Relaxed structures: amorphous Si oxynitride with 74% N

A learned potential made each cell by melting and quenching, and DFT then relaxed it at 0 K.

A cell of the glass, with its volume free (N44O16Si41), relaxed in r2SCAN+rVV10:
101
Lattice="10.5788 0 0 0 10.5788 0 0 0 10.5788" pbc="T T T"
N 6.719 10.287 0.043
N 4.596 3.77 0.145
N 2.592 7.898 0.08
Si 8.797 2.224 0.193
Si 6.352 3.882 0.252
O 1.184 10.459 0.363
N 9.343 9.189 0.557
N 7.14 2.393 0.807
Si 4.195 8.103 0.836
Si 9.022 7.539 0.885
Si 3.139 3.371 0.981
Si 9.023 5.061 0.979
O 10.094 1.758 1.138
N 7.142 5.145 1.146
Si 7.713 9.571 1.192
N 3.792 9.85 1.267
N 7.391 7.937 1.407
O 2.528 4.719 1.76
N 10.278 4.252 1.897
Si 6.571 6.565 1.993
N 4.854 7.072 1.984
N 3.201 2.078 2.105
N 9.234 6.438 2.159
Si 6.834 1.616 2.311
N 7.93 0.217 2.354
Si 3.955 0.601 2.386
Si 10.418 2.676 2.45
Si 1.185 4.608 2.671
N 5.443 0.983 3.122
O 9.303 2.091 3.436
N 1.219 3.028 3.376
O 6.837 2.88 3.457
Si 9.071 0.494 3.55
N 0.877 5.921 3.748
Si 9.834 6.518 3.675
Si 4.763 7.004 3.725
O 10.571 10.444 3.687
N 6.388 6.395 3.767
O 3.024 0.314 3.867
O 9.821 8.098 4.015
Si 2.579 2.245 4.055
Si 2.177 6.807 4.257
Si 5.662 2.247 4.438
N 3.577 6.049 4.392
N 1.89 8.481 4.358
N 4.695 8.568 4.564
Si 0.292 9.135 4.62
Si 3.24 9.473 4.786
N 4.064 2.805 4.87
O 8.323 0.452 4.975
N 8.929 5.867 4.957
Si 7.328 6.412 5.138
N 9.475 3.257 5.705
N 1.804 2.265 5.818
Si 8.392 1.855 5.856
N 6.652 2.164 6
N 7.222 7.869 6.01
Si 5.719 8.747 5.976
O 5.851 10.342 5.986
Si 8.878 4.715 6.187
N 0.071 9.356 6.265
O 3.021 9.936 6.321
O 7.122 5.082 6.353
Si 3.332 2.706 6.527
Si 0.243 2.481 6.582
Si 5.751 1.042 6.974
N 9.604 1.308 6.978
O 4.233 1.518 7.125
N 4.866 8.364 7.438
Si 9.735 10.303 7.402
Si 8.112 7.941 7.585
Si 0.557 8.461 7.673
Si 3.358 9.191 7.733
N 9.814 7.359 7.818
N 3.307 3.778 7.942
N 9.001 4.934 7.897
N 2.153 7.934 7.93
O 0.643 3.167 8.008
N 8.211 9.607 7.955
Si 7.321 5.222 8.141
N 7.003 6.869 8.465
N 6.095 0.603 8.556
N 0.235 9.834 8.661
Si 1.794 3.927 8.834
Si 10.067 5.969 8.828
Si 5.347 7.336 8.753
N 6.283 4.214 9.015
N 1.238 5.584 9.012
N 4.122 6.108 9.036
Si 4.534 4.408 9.066
Si 7.593 0.096 9.195
Si 2.495 6.815 9.242
N 3.499 10.181 9.169
N 9.014 0.909 9.726
Si 5.24 10.086 9.698
N 5.207 8.358 10.064
Si 10.282 10.293 10.212
O 2.075 3.223 10.283
N 9.4 6.299 10.342
O 8.973 3.778 10.364
Si 2.556 9.694 10.566

A cell of the glass, with its volume free (N42O15Si39), relaxed in r2SCAN+rVV10:
96
Lattice="10.3148 0 0 0 10.3148 0 0 0 10.3148" pbc="T T T"
O 4.504 0.773 0.279
N 6.89 1.822 0.438
O 7.856 7.275 0.441
N 2.04 6.738 0.464
Si 7.626 0.322 0.702
Si 2.913 5.386 0.946
O 4.535 5.494 0.865
Si 6.54 8.112 0.934
Si 1.453 8.269 0.996
O 2.817 9.195 0.966
O 2.926 2.673 1.095
N 9.242 0.25 1.189
O 7.041 4.533 1.538
Si 6.744 2.886 1.836
N 6.848 9.542 1.855
O 5.833 7.11 2.004
Si 5.599 5.004 2.087
N 5.13 3.342 2.347
N 0.815 8.976 2.425
Si 3.482 3.246 2.52
N 2.701 4.82 2.539
Si 10.121 0.065 2.611
O 0.502 1.526 2.676
N 7.585 2.242 3.066
O 4.995 0.464 3.27
N 0.657 6.573 3.531
Si 5.137 7.165 3.487
Si 6.358 9.874 3.53
N 3.433 7.388 3.585
N 2.872 2.276 3.736
Si 1.152 2.473 3.796
O 8.389 5.409 3.779
N 5.614 5.551 3.795
Si 2.314 5.981 3.791
Si 0.467 8.29 3.946
Si 9.957 5.335 4.239
N 9.613 9.713 4.196
N 0.416 3.857 4.263
Si 4.035 1.183 4.398
N 5.945 8.391 4.372
Si 6.716 2.124 4.451
Si 7.046 5.266 4.684
N 7.13 0.45 4.821
Si 3.251 8.391 5.014
O 1.035 1.365 5.085
N 5.116 2.185 5.233
N 3.376 10.151 5.21
N 1.517 8.576 5.284
N 2.517 5.486 5.407
Si 8.653 0.168 5.466
N 7.022 3.662 5.48
Si 1.747 10.22 5.694
N 9.971 5.902 5.894
N 7.125 6.398 6
Si 5.985 7.76 6.028
N 4.223 7.512 6.191
N 9.111 1.785 6.312
Si 1.141 5.14 6.409
Si 5.466 3.236 6.518
Si 0.483 1.982 6.573
O 8.628 9.435 6.695
Si 8.048 3.081 6.799
Si 3.496 6.025 6.838
Si 8.608 6.101 6.938
N 1.2 3.456 7.114
N 1.251 0.509 7.182
N 4.385 4.389 7.151
N 8.745 4.436 7.543
N 6.176 8.635 7.489
N 6.638 2.563 7.695
N 1.849 6.15 7.656
Si 7.813 8.891 7.999
N 8.564 7.312 8.191
N 4.389 6.447 8.476
Si 4.774 8.129 8.462
Si 2.155 0.292 8.594
N 3.418 9.402 8.685
Si 1.671 3.204 8.797
N 2.751 1.895 8.923
Si 4.335 4.782 8.856
Si 9.313 4.222 9.152
Si 1.455 6.014 9.301
Si 6.635 2.839 9.393
O 0.152 3.072 9.438
N 8.164 9.878 9.399
N 2.544 4.575 9.611
O 0.903 0.26 9.666
N 5.023 3.397 9.661
N 10.086 5.651 9.672
O 7.895 3.827 9.759
Si 9.182 7.117 9.785
N 5.36 8.522 10.088
Si 9.809 9.879 10.062
Si 3.873 2.195 10.182
N 0.072 8.274 10.201
Si 4.038 9.571 10.308

A cell of the glass, with its volume free (N46O15Si42), relaxed in r2SCAN+rVV10:
103
Lattice="10.5167 0 0 0 10.5167 0 0 0 10.5167" pbc="T T T"
Si 5.975 1.391 0.029
N 5.625 10.132 0.024
Si 1.776 5.004 0.147
Si 0.698 0.966 0.26
N 9.804 8.475 0.309
O 9.747 1.635 0.438
O 8.716 4.386 0.589
N 0.636 6.184 0.631
Si 0.901 7.875 0.723
N 7.165 2.334 0.945
N 4.678 2.008 0.963
Si 7.155 4.044 0.964
Si 3.067 2.531 1.179
N 2.822 4.25 1.282
Si 8.477 1.38 1.431
N 7.838 10.323 1.403
O 0.865 0.007 1.526
N 4.624 6.326 1.457
Si 8.615 8.811 1.501
Si 6.227 9.572 1.493
N 7.013 7.981 1.626
Si 6.183 6.601 2.228
N 6.903 5.004 2.358
Si 3.666 5.245 2.487
N 1.362 8.166 2.462
Si 4.677 1.266 2.569
N 3.024 1.684 2.69
N 5.075 10.073 2.657
Si 0.545 9.633 2.826
O 8.993 1.729 2.947
N 9.45 8.987 2.992
O 4.596 4.161 3.356
N 0.907 3.032 3.538
N 2.545 5.813 3.634
N 0.139 5.742 3.752
Si 1.258 7.03 3.789
Si 1.882 1.567 3.908
Si 9.746 2.778 3.917
Si 6.04 4.796 3.877
N 5.682 6.505 3.878
O 1.069 0.121 3.964
N 5.655 1.515 3.997
O 8.848 4.125 3.992
Si 1.386 4.592 4.173
Si 5.534 10.287 4.345
Si 8.502 8.779 4.391
N 6.802 9.152 4.536
Si 9.205 5.648 4.589
N 8.176 7.077 4.675
Si 6.457 7.512 4.974
N 6.625 4.055 5.347
Si 6.08 2.368 5.43
N 0.737 7.572 5.445
N 2.354 1.701 5.525
N 9.984 2.055 5.456
N 9.309 9.712 5.543
N 4.321 10.143 5.618
N 1.607 4.199 5.868
Si 8.911 0.794 5.995
N 7.304 1.404 6.121
Si 0.992 2.565 6.19
N 9.414 5.303 6.297
N 5.36 7.554 6.29
Si 3.651 1.054 6.446
Si 0.102 8.921 6.356
O 4.815 2.235 6.465
Si 7.831 4.612 6.711
Si 0.134 6.48 6.845
Si 4.509 8.915 6.831
O 4.038 5.358 6.985
N 1.04 10.081 7.065
Si 2.538 4.745 7.213
N 6.948 5.839 7.431
Si 5.302 6.262 7.386
N 9.032 0.762 7.728
N 10.071 7.891 7.678
Si 7.672 1.779 7.807
N 0.822 2.258 7.841
O 7.921 3.395 7.796
N 1.537 6.028 7.806
N 3.144 8.435 7.752
O 5.527 9.641 7.832
Si 0.139 0.7 8.02
N 3.163 0.756 8.128
O 2.942 3.583 8.324
Si 2.113 9.763 8.488
Si 2.29 2.135 8.746
Si 2.436 7.214 8.73
Si 7.219 6.807 8.854
N 6.694 1.15 9.003
N 7.621 8.537 8.998
N 5.444 6.755 9.108
Si 6.474 9.881 9.067
Si 9.273 8.041 9.204
N 0.769 0.042 9.41
N 8.795 6.347 9.455
O 3.118 5.829 9.784
O 0.536 4.237 9.867
N 1.902 8.311 9.886
O 5.931 4.554 10.428
Si 9.817 5.296 10.36
Si 4.806 5.801 10.352
N 2.018 2.028 10.471

A cell of the glass, with its volume free (N44O16Si41), relaxed in r2SCAN+rVV10:
101
Lattice="10.3938 0 0 0 10.3938 0 0 0 10.3938" pbc="T T T"
Si 7.626 4.725 0.056
Si 6.116 2.184 0.266
N 9.017 3.709 0.412
N 1.594 9.499 0.37
O 8.045 6.269 0.484
N 6.282 3.807 0.805
N 7.702 1.301 0.87
N 0.299 6.998 0.889
Si 9.017 7.517 0.868
Si 0.9 0.553 1.047
Si 3.047 8.818 0.954
Si 4.853 4.705 1.188
Si 6.338 10.25 1.212
N 5.18 1.151 1.261
Si 2.203 3.293 1.396
N 5.46 6.316 1.392
N 2.194 1.587 1.643
O 2.731 7.343 1.601
Si 9.628 4.046 2.026
N 9.946 0.289 2.148
Si 3.719 1.084 2.214
N 3.76 3.83 2.213
N 0.958 4.057 2.257
Si 1.296 7.098 2.297
N 3.456 9.804 2.288
N 6.033 9.085 2.437
Si 8.569 1.317 2.454
N 8.707 8.053 2.496
O 9.045 5.413 2.695
Si 5.836 7.312 2.657
N 8.919 2.844 3.041
O 0.87 8.507 3.07
Si 9.817 9.257 3.136
Si 4.569 9.242 3.399
O 4.433 7.61 3.543
Si 8.44 6.682 3.571
O 7.7 0.644 3.686
N 4.141 1.621 3.826
N 1.459 6.166 3.752
Si 4.162 3.368 3.943
Si 1.458 4.443 3.913
N 6.746 6.596 3.879
O 5.477 4.169 4.5
Si 9.177 3.152 4.73
N 2.719 3.645 4.836
N 9.648 9.731 4.791
N 0.368 3.6 4.895
N 9.377 6.917 4.957
N 4.012 9.641 4.982
Si 0.72 6.937 5.122
Si 8.347 0.436 5.218
Si 3.479 0.845 5.242
N 8.27 4.426 5.343
N 1.741 0.908 5.434
Si 5.931 6.951 5.424
Si 3.28 8.239 5.528
O 6.382 8.501 5.54
N 1.607 8.392 5.676
N 9.192 1.808 5.754
Si 1.474 2.656 5.796
Si 6.591 4.278 5.826
Si 0.654 9.931 5.843
O 4.244 7.025 5.911
Si 9.276 5.612 6.135
N 0.675 5.783 6.344
N 7.254 0.383 6.549
O 4.09 1.468 6.595
N 6.551 5.89 6.554
N 6.294 2.974 6.718
Si 6.773 9.232 6.932
Si 9.787 1.535 7.361
N 10.172 10.213 7.383
N 0.863 2.496 7.517
Si 6.972 1.843 7.646
N 7.92 8.244 7.704
N 9.09 5.89 7.816
O 5.365 9.436 7.783
O 3.631 3.679 7.999
Si 0.431 6.249 7.957
Si 4.247 2.137 8.08
Si 7.325 6.358 8.097
Si 9.401 8.837 8.309
N 0.511 7.876 8.444
N 8.525 1.925 8.489
O 1.755 5.632 8.693
O 2.988 1.339 8.891
N 5.76 1.824 8.979
O 7.118 4.877 8.952
N 6.011 7.124 9.048
Si 1.561 2.146 9.096
Si 2.875 4.583 9.153
Si 5.528 8.741 9.22
N 0.257 1.454 10.107
Si 9.041 2.083 10.1
N 2.055 3.46 10.108
Si 0.572 8.274 10.112
N 9.292 8.8 10.102
N 4.016 5.268 10.162
Si 4.843 6.728 10.21
N 4.147 8.338 10.15
O 6.547 9.584 10.167

A cell of the glass, with its volume free (N46O15Si42), relaxed in r2SCAN+rVV10:
103
Lattice="10.4231 0 0 0 10.4231 0 0 0 10.4231" pbc="T T T"
O 1.266 1.593 0.205
Si 7.506 2.937 0.447
N 7.302 7.09 0.447
O 6.6 4.291 0.595
N 9.91 8.329 0.566
Si 1.005 7.633 0.892
N 4.982 9.494 0.981
Si 1.365 3.133 1.171
N 2.01 9.073 1.232
N 7.792 10.025 1.222
N 9.004 5.062 1.305
Si 7.33 5.646 1.262
Si 1.506 0.26 1.405
O 2.85 3.569 1.639
N 3.714 7.082 1.704
O 2.893 1.032 1.829
Si 3.638 8.832 1.844
Si 9.245 9.313 1.814
N 8.136 2.362 1.947
N 10.366 0.297 2.127
Si 6.302 9.906 2.099
N 1.055 6.322 2.185
N 0.284 3.183 2.502
Si 10.224 5.071 2.47
Si 9.573 1.772 2.728
N 5.807 1.028 2.836
O 5.198 3.92 2.79
N 6.865 5.871 2.917
Si 2.605 6.434 2.93
Si 4.084 0.958 3.022
O 8.934 8.179 2.975
Si 3.615 3.714 3.067
Si 7.206 1.97 3.355
Si 7.512 7.408 3.4
N 6.484 8.828 3.397
N 3.728 9.749 3.362
Si 6.145 4.611 3.947
N 3.019 5.087 3.872
O 9.592 5.603 3.88
N 3.56 2.261 3.974
N 8.557 1.115 4.095
O 2.768 7.604 4.065
N 7.238 3.339 4.429
Si 3.511 8.861 4.745
N 7.27 7.235 5.071
Si 6.461 8.759 5.139
N 5.13 4.655 5.423
Si 10.187 5.627 5.384
Si 2.943 2.129 5.537
O 1.227 6.34 5.51
Si 3.448 5.11 5.602
O 4.882 8.723 5.58
N 1.322 1.574 5.657
N 10.039 3.947 5.734
Si 8.592 0.467 5.786
Si 8.345 3.428 5.821
N 2.4 9.16 6.1
N 9.874 9.924 6.142
N 2.54 3.712 6.19
N 7.251 9.801 6.273
Si 0.881 0.114 6.474
N 3.882 1.049 6.482
Si 0.886 3.077 6.469
Si 7.638 6.396 6.494
Si 1.993 7.427 6.514
N 9.345 6.496 6.567
N 7.499 4.676 6.681
N 3.488 6.595 6.652
N 8.433 1.987 6.778
Si 5.893 4.193 6.944
Si 3.143 10.155 7.387
N 6.521 7.351 7.478
O 0.958 7.77 7.704
Si 4.893 6.809 7.829
Si 7.342 8.872 7.797
Si 10.327 6.537 7.948
Si 4.488 1.55 8.021
N 5.535 2.851 7.998
O 1.086 5.294 8.023
N 1.658 0.217 8.077
N 0.403 2.54 8.082
N 5.135 5.172 8.091
Si 9.149 2.154 8.384
O 8.718 8.336 8.554
N 4.289 10.321 8.626
Si 1.673 1.734 8.911
N 3.239 2.483 8.893
Si 4.293 3.921 8.897
O 8.903 0.734 9.213
N 6.667 9.629 9.163
N 4.461 7.661 9.298
N 9.52 6.124 9.36
Si 1.767 5.277 9.528
N 8.66 3.296 9.607
Si 5.097 9.237 9.689
N 3.43 5.019 9.9
Si 8.68 7.487 10.026
Si 7.575 0.294 10.071
N 1.859 6.883 10.078
Si 9.574 4.627 10.172
O 6.66 1.645 10.306
N 0.811 4.193 10.409
Si 3.553 6.685 10.412
